Relaxed point defects in Ho4Ge3Si (Pmm2)

Each is one defect in a periodic cell, named by the atoms that it adds and removes. Nearby atoms may have rearranged, and its site needn't be the most stable one. Unless it was free, the lattice is the bulk crystal's, which may come from another functional.

One Si vacancy (Ge18Ho24Si5), relaxed in r2SCAN:
47
Lattice="3.8959 -8.4857 0 0 4.2428 -10.5816 7.7919 4.2428 10.5816" pbc="T T T"
Ge 3.887 -2.121 -8.327
Ho 1.949 -0.022 -7.661
Ho 1.952 4.289 -7.686
Ho 3.899 -2.122 -5.313
Ho 3.901 2.12 -5.303
Ge 5.844 -4.245 -4.758
Ge 1.949 0.006 -4.739
Ge 5.848 -0.006 -4.747
Ge 3.889 -4.249 -2.924
Ge 3.903 0.008 -2.927
Ge 7.79 -0.009 -2.93
Ge 3.9 4.232 -2.924
Ho 1.947 2.122 -2.393
Ho 1.955 -2.107 -2.322
Ho 5.842 -2.135 -2.326
Ho 5.84 2.119 -2.324
Ho 5.84 6.364 -2.324
Ho 3.838 -4.249 0.004
Ho 3.953 0.003 0
Ho 7.786 -0.011 0.006
Ho 11.641 0.014 0.007
Ho 3.947 4.228 0.006
Ho 7.798 4.254 0.009
Si 5.845 -2.178 0.612
Si 1.951 -2.064 0.609
Si 9.741 -2.12 0.61
Si 5.86 2.117 0.62
Si 9.723 2.126 0.623
Ge 3.897 -2.121 2.324
Ge 7.787 -2.123 2.333
Ge 3.902 2.122 2.252
Ge 7.79 2.122 2.35
Ge 7.794 6.368 2.33
Ho 5.84 -4.289 2.895
Ho 5.841 0.021 2.92
Ho 9.74 0.023 2.921
Ho 5.843 4.22 2.922
Ho 7.791 -2.126 5.299
Ho 11.681 -2.117 5.283
Ho 3.894 2.119 5.268
Ho 7.79 2.124 5.297
Ge 9.736 -4.243 5.857
Ge 5.848 -0.001 5.857
Ge 9.733 0.003 5.856
Ge 7.795 0.008 7.655
Ge 7.785 4.252 7.662
Ho 9.745 -2.121 8.261
